Relaxed surfaces of MnTiN2 (P4/mmm)

Miller indices refer to the conventional cell with roughly a = 3.0 Å, c = 4.2 Å. A slab's termination, or an adsorbate's site, needn't be the most stable one. Unless it was free, the lattice is the bulk crystal's, which may come from another functional.

A (001) slab (6 Mn, 12 N and 6 Ti atoms), relaxed in RPBE with the first 12 atoms held:
24
Lattice="4.2415 0 0 0 4.2415 0 0 0 25.2962" pbc="T T F"
Mn 0 0 6.053
N 2.121 0 6.067
N 0 2.121 6.067
Mn 2.121 2.121 6.053
N 0 0 8.228
Ti 2.121 0 8.202
Ti 0 2.121 8.202
N 2.121 2.121 8.228
Mn 0 0 10.338
N 2.121 0 10.338
N 0 2.121 10.338
Mn 2.121 2.121 10.338
N 0 0 12.446
Ti 2.121 0 12.441
Ti 0 2.121 12.441
N 2.121 2.121 12.446
Mn 0 0 14.581
N 2.121 0 14.56
N 0 2.121 14.56
Mn 2.121 2.121 14.581
Ti 2.121 0 16.519
Ti 0 2.121 16.519
N 0 0 16.74
N 2.121 2.121 16.74

A (001) slab with H added as an adsorbate (1 H, 24 Mn, 48 N and 24 Ti atoms), relaxed in RPBE with the first 48 atoms held:
97
Lattice="8.4831 0 0 0 8.4831 0 0 0 25.2962" pbc="T T F"
N 0 0 6.047
N 4.242 0 6.047
N 2.121 2.121 6.047
N 6.362 2.121 6.047
N 0 4.242 6.047
N 4.242 4.242 6.047
N 2.121 6.362 6.047
N 6.362 6.362 6.047
Ti 2.121 0 6.268
Ti 6.362 0 6.268
Ti 0 2.121 6.268
Ti 4.242 2.121 6.268
Ti 2.121 4.242 6.268
Ti 6.362 4.242 6.268
Ti 0 6.362 6.268
Ti 4.242 6.362 6.268
Mn 0 0 8.206
N 2.121 0 8.226
Mn 4.242 0 8.206
N 6.362 0 8.226
N 0 2.121 8.226
Mn 2.121 2.121 8.206
N 4.242 2.121 8.226
Mn 6.362 2.121 8.206
Mn 0 4.242 8.206
N 2.121 4.242 8.226
Mn 4.242 4.242 8.206
N 6.362 4.242 8.226
N 0 6.362 8.226
Mn 2.121 6.362 8.206
N 4.242 6.362 8.226
Mn 6.362 6.362 8.206
N 0 0 10.338
Ti 2.121 0 10.338
N 4.242 0 10.338
Ti 6.362 0 10.338
Ti 0 2.121 10.338
N 2.121 2.121 10.338
Ti 4.242 2.121 10.338
N 6.362 2.121 10.338
N 0 4.242 10.338
Ti 2.121 4.242 10.338
N 4.242 4.242 10.338
Ti 6.362 4.242 10.338
Ti 0 6.362 10.338
N 2.121 6.362 10.338
Ti 4.242 6.362 10.338
N 6.362 6.362 10.338
N 0 2.121 12.44
N 4.242 2.121 12.436
N 2.125 4.245 12.438
N 6.359 4.245 12.438
N 0 6.362 12.436
N 4.242 6.362 12.433
N 2.125 8.479 12.438
N 6.359 8.479 12.438
Mn 2.155 2.121 12.472
Mn 6.328 2.121 12.472
Mn 4.242 4.248 12.467
Mn 0 4.276 12.472
Mn 2.128 6.362 12.467
Mn 6.356 6.362 12.467
Mn 0 8.449 12.472
Mn 4.242 8.476 12.467
Ti 0 2.121 14.414
N 0 0.017 14.579
Ti 2.11 0.011 14.593
N 4.242 0.002 14.56
Ti 6.374 0.011 14.593
N 2.104 2.121 14.578
Ti 4.242 2.121 14.573
N 6.379 2.121 14.578
N 0 4.225 14.578
Ti 2.11 4.23 14.593
N 4.242 4.24 14.56
Ti 6.374 4.23 14.593
Ti 0 6.363 14.573
N 2.119 6.362 14.56
Ti 4.242 6.362 14.559
N 6.364 6.362 14.56
Mn 2.196 2.121 16.744
N 4.241 2.121 16.725
Mn 6.288 2.121 16.744
N 2.125 4.245 16.729
N 6.359 4.246 16.729
Mn 0 4.316 16.744
Mn 4.242 4.263 16.736
N 0 6.362 16.725
Mn 2.142 6.362 16.736
N 4.242 6.362 16.725
Mn 6.341 6.362 16.736
Mn 0 8.408 16.744
N 2.125 8.479 16.729
Mn 4.242 8.462 16.736
N 6.358 8.479 16.729
N 0 2.121 17.111
H 0 2.121 18.144

A (001) slab (24 Mn, 48 N and 24 Ti atoms), relaxed in RPBE with the first 48 atoms held:
96
Lattice="8.4831 0 0 0 8.4831 0 0 0 25.2962" pbc="T T F"
N 0 0 6.047
N 4.242 0 6.047
N 2.121 2.121 6.047
N 6.362 2.121 6.047
N 0 4.242 6.047
N 4.242 4.242 6.047
N 2.121 6.362 6.047
N 6.362 6.362 6.047
Ti 2.121 0 6.268
Ti 6.362 0 6.268
Ti 0 2.121 6.268
Ti 4.242 2.121 6.268
Ti 2.121 4.242 6.268
Ti 6.362 4.242 6.268
Ti 0 6.362 6.268
Ti 4.242 6.362 6.268
Mn 0 0 8.206
N 2.121 0 8.226
Mn 4.242 0 8.206
N 6.362 0 8.226
N 0 2.121 8.226
Mn 2.121 2.121 8.206
N 4.242 2.121 8.226
Mn 6.362 2.121 8.206
Mn 0 4.242 8.206
N 2.121 4.242 8.226
Mn 4.242 4.242 8.206
N 6.362 4.242 8.226
N 0 6.362 8.226
Mn 2.121 6.362 8.206
N 4.242 6.362 8.226
Mn 6.362 6.362 8.206
N 0 0 10.338
Ti 2.121 0 10.338
N 4.242 0 10.338
Ti 6.362 0 10.338
Ti 0 2.121 10.338
N 2.121 2.121 10.338
Ti 4.242 2.121 10.338
N 6.362 2.121 10.338
N 0 4.242 10.338
Ti 2.121 4.242 10.338
N 4.242 4.242 10.338
Ti 6.362 4.242 10.338
Ti 0 6.362 10.338
N 2.121 6.362 10.338
Ti 4.242 6.362 10.338
N 6.362 6.362 10.338
N 2.121 0 12.436
N 6.362 0 12.436
N 0 2.121 12.436
N 4.242 2.121 12.436
N 2.121 4.242 12.436
N 6.362 4.242 12.436
N 0 6.362 12.436
N 4.242 6.362 12.437
Mn 0 0 12.467
Mn 4.242 0 12.465
Mn 2.12 2.121 12.466
Mn 6.363 2.121 12.466
Mn 0 4.241 12.466
Mn 4.242 4.242 12.465
Mn 2.121 6.362 12.465
Mn 6.362 6.362 12.465
N 0 0.001 14.561
Ti 2.121 0 14.582
N 4.242 0 14.562
Ti 6.362 0 14.582
Ti 0 2.121 14.58
N 2.12 2.121 14.56
Ti 4.242 2.121 14.584
N 6.363 2.121 14.561
N 0 4.241 14.56
Ti 2.121 4.242 14.582
N 4.242 4.242 14.562
Ti 6.362 4.242 14.582
Ti 0 6.363 14.584
N 2.121 6.362 14.562
Ti 4.242 6.362 14.584
N 6.362 6.362 14.562
Mn 0 0.001 16.742
N 2.122 0 16.72
Mn 4.242 0 16.743
N 6.362 -0.001 16.72
N 0 2.121 16.718
Mn 2.12 2.121 16.742
N 4.241 2.121 16.721
Mn 6.363 2.121 16.742
Mn 0 4.241 16.742
N 2.121 4.242 16.72
Mn 4.242 4.242 16.743
N 6.362 4.242 16.72
N 0 6.362 16.721
Mn 2.121 6.362 16.743
N 4.242 6.362 16.721
Mn 6.362 6.362 16.743

A (001) slab with OH added as an adsorbate (1 H, 24 Mn, 48 N, 1 O and 24 Ti atoms, net moment 0.2 μB), relaxed in RPBE with the first 48 atoms held:
98
Lattice="8.4831 0 0 0 8.4831 0 0 0 25.2962" pbc="T T F"
Mn 0 0 6.053
N 2.121 0 6.067
Mn 4.242 0 6.053
N 6.362 0 6.067
N 0 2.121 6.067
Mn 2.121 2.121 6.053
N 4.242 2.121 6.067
Mn 6.362 2.121 6.053
Mn 0 4.242 6.053
N 2.121 4.242 6.067
Mn 4.242 4.242 6.053
N 6.362 4.242 6.067
N 0 6.362 6.067
Mn 2.121 6.362 6.053
N 4.242 6.362 6.067
Mn 6.362 6.362 6.053
N 0 0 8.228
Ti 2.121 0 8.202
N 4.242 0 8.228
Ti 6.362 0 8.202
Ti 0 2.121 8.202
N 2.121 2.121 8.228
Ti 4.242 2.121 8.202
N 6.362 2.121 8.228
N 0 4.242 8.228
Ti 2.121 4.242 8.202
N 4.242 4.242 8.228
Ti 6.362 4.242 8.202
Ti 0 6.362 8.202
N 2.121 6.362 8.228
Ti 4.242 6.362 8.202
N 6.362 6.362 8.228
Mn 0 0 10.338
N 2.121 0 10.338
Mn 4.242 0 10.338
N 6.362 0 10.338
N 0 2.121 10.338
Mn 2.121 2.121 10.338
N 4.242 2.121 10.338
Mn 6.362 2.121 10.338
Mn 0 4.242 10.338
N 2.121 4.242 10.338
Mn 4.242 4.242 10.338
N 6.362 4.242 10.338
N 0 6.362 10.338
Mn 2.121 6.362 10.338
N 4.242 6.362 10.338
Mn 6.362 6.362 10.338
Ti 2.121 0 12.426
Ti 6.362 0 12.437
Ti 4.248 2.129 12.431
N 6.362 2.12 12.45
Ti 8.477 2.129 12.432
N 0 4.242 12.45
Ti 2.121 4.242 12.444
N 4.241 4.242 12.45
Ti 6.362 4.241 12.429
Ti 4.248 6.354 12.433
N 6.362 6.363 12.45
Ti 8.476 6.354 12.433
N 0.003 0 12.459
N 4.238 0 12.459
N 2.121 2.118 12.457
N 2.121 6.366 12.457
Mn 0.058 -0.001 14.577
Mn 4.183 -0.001 14.577
N 6.362 0 14.562
N 0.002 2.118 14.559
Mn 2.121 2.06 14.593
N 4.239 2.118 14.559
Mn 6.362 2.112 14.597
Mn 0.009 4.242 14.594
N 2.121 4.242 14.565
Mn 4.233 4.242 14.594
N 6.362 4.241 14.563
N 0.002 6.364 14.56
Mn 2.121 6.422 14.587
N 4.24 6.364 14.56
Mn 6.362 6.371 14.596
N 2.121 8.482 14.617
Ti 4.244 2.121 16.522
Ti 8.481 2.121 16.522
Ti 2.121 4.244 16.516
Ti 6.362 4.242 16.526
Ti 4.246 6.361 16.524
Ti 8.478 6.362 16.524
Ti 6.362 8.482 16.511
N 2.121 2.133 16.738
N 6.362 2.121 16.746
N 4.243 4.241 16.743
N 8.481 4.241 16.743
N 2.121 6.351 16.727
N 6.362 6.361 16.745
N 4.259 8.482 16.7
N 8.466 8.482 16.7
Ti 2.12 8.473 16.962
O 2.12 8.458 18.838
H 2.124 0.77 19.39

A (001) slab (24 Mn, 48 N and 24 Ti atoms), relaxed in RPBE with the first 48 atoms held:
96
Lattice="8.4831 0 0 0 8.4831 0 0 0 25.2962" pbc="T T F"
Mn 0 0 6.053
N 2.121 0 6.067
Mn 4.242 0 6.053
N 6.362 0 6.067
N 0 2.121 6.067
Mn 2.121 2.121 6.053
N 4.242 2.121 6.067
Mn 6.362 2.121 6.053
Mn 0 4.242 6.053
N 2.121 4.242 6.067
Mn 4.242 4.242 6.053
N 6.362 4.242 6.067
N 0 6.362 6.067
Mn 2.121 6.362 6.053
N 4.242 6.362 6.067
Mn 6.362 6.362 6.053
N 0 0 8.228
Ti 2.121 0 8.202
N 4.242 0 8.228
Ti 6.362 0 8.202
Ti 0 2.121 8.202
N 2.121 2.121 8.228
Ti 4.242 2.121 8.202
N 6.362 2.121 8.228
N 0 4.242 8.228
Ti 2.121 4.242 8.202
N 4.242 4.242 8.228
Ti 6.362 4.242 8.202
Ti 0 6.362 8.202
N 2.121 6.362 8.228
Ti 4.242 6.362 8.202
N 6.362 6.362 8.228
Mn 0 0 10.338
N 2.121 0 10.338
Mn 4.242 0 10.338
N 6.362 0 10.338
N 0 2.121 10.338
Mn 2.121 2.121 10.338
N 4.242 2.121 10.338
Mn 6.362 2.121 10.338
Mn 0 4.242 10.338
N 2.121 4.242 10.338
Mn 4.242 4.242 10.338
N 6.362 4.242 10.338
N 0 6.362 10.338
Mn 2.121 6.362 10.338
N 4.242 6.362 10.338
Mn 6.362 6.362 10.338
Ti 2.121 0 12.432
Ti 6.362 0 12.434
Ti 0 2.121 12.433
Ti 4.241 2.121 12.433
Ti 2.121 4.242 12.434
Ti 6.362 4.241 12.431
Ti 0 6.362 12.433
Ti 4.242 6.362 12.433
N 0 0 12.451
N 4.242 0 12.451
N 2.121 2.121 12.451
N 6.362 2.121 12.45
N 0 4.241 12.45
N 4.242 4.241 12.451
N 2.121 6.362 12.45
N 6.362 6.362 12.451
Mn 0 0 14.596
N 2.121 -0.001 14.564
Mn 4.242 0 14.596
N 6.362 0 14.564
N 0 2.121 14.564
Mn 2.121 2.121 14.596
N 4.242 2.121 14.564
Mn 6.362 2.12 14.597
Mn 0 4.241 14.597
N 2.121 4.241 14.564
Mn 4.241 4.241 14.597
N 6.362 4.241 14.565
N 0 6.362 14.564
Mn 2.121 6.362 14.596
N 4.242 6.362 14.564
Mn 6.362 6.362 14.597
Ti 6.362 0 16.531
Ti 0.001 2.121 16.531
Ti 4.241 2.121 16.531
Ti 2.121 4.242 16.531
Ti 6.362 4.24 16.531
Ti 0 6.362 16.531
Ti 4.242 6.361 16.531
Ti 2.121 8.482 16.53
N 0 0 16.752
N 4.241 0 16.752
N 2.121 2.12 16.752
N 6.362 2.12 16.753
N 0 4.241 16.753
N 4.242 4.241 16.753
N 2.121 6.362 16.752
N 6.362 6.362 16.753
